Relaxed point defects in Ir4ZnAl3 (Pmmm)

Each is one defect in a periodic cell, named by the atoms that it adds and removes. Nearby atoms may have rearranged, and its site needn't be the most stable one. Unless it was free, the lattice is the bulk crystal's, which may come from another functional.

One interstitial H atom (Al18HIr24Zn6), relaxed in r2SCAN with the lattice free:
49
Lattice="0 -8.4929 0.0049 -8.991 -8.4929 0.0049 0 -12.7344 -8.4749" pbc="T T T"
Ir -2.994 -21.219 -8.465
Ir -0.03 -21.219 -8.465
Zn -1.512 -19.098 -8.47
Ir -3.016 -16.991 -8.47
Ir -0.008 -16.991 -8.47
Zn -1.512 -14.868 -8.47
Ir -6.008 -25.533 -8.416
Zn -7.601 -23.32 -8.418
Zn -4.414 -23.32 -8.418
Al -7.506 -21.239 -6.37
Al -4.51 -21.239 -6.37
Al -7.523 -16.99 -6.35
Al -4.492 -16.99 -6.35
Al -1.512 -16.992 -6.37
Al -1.512 -12.741 -6.368
Ir -6.008 -23.372 -6.296
Ir -6.008 -19.119 -6.313
Ir -3.006 -19.112 -6.307
Ir -2.999 -14.867 -6.283
Ir -0.025 -14.867 -6.283
Ir -0.018 -10.62 -6.311
Al -7.522 -19.116 -4.251
Al -4.493 -19.116 -4.251
Ir -6.008 -16.994 -4.23
Ir -3.007 -16.992 -4.223
Al -7.505 -14.869 -4.226
Al -4.51 -14.869 -4.226
Al -1.512 -14.868 -4.216
Ir -6.008 -12.741 -4.231
Ir -3.008 -12.744 -4.233
Ir -0.016 -12.744 -4.233
Al -1.512 -10.622 -4.233
Ir -0.017 -8.499 -4.228
Ir -6.008 -14.863 -2.153
Ir -6.008 -10.578 -2.21
Ir -3.017 -10.623 -2.161
Ir -0.007 -10.623 -2.161
Ir -3.005 -6.375 -2.159
Ir -0.019 -6.375 -2.159
Al -7.521 -16.976 -2.084
Al -7.528 -12.763 -2.107
Al -4.488 -12.763 -2.107
Al -1.512 -12.739 -2.087
Al -4.494 -8.483 -2.089
Al -1.512 -8.505 -2.092
H -6.008 -11.305 -0.681
Zn -7.52 -14.888 0.008
Ir -6.008 -8.509 -0.003
Zn -4.495 -6.395 0.003
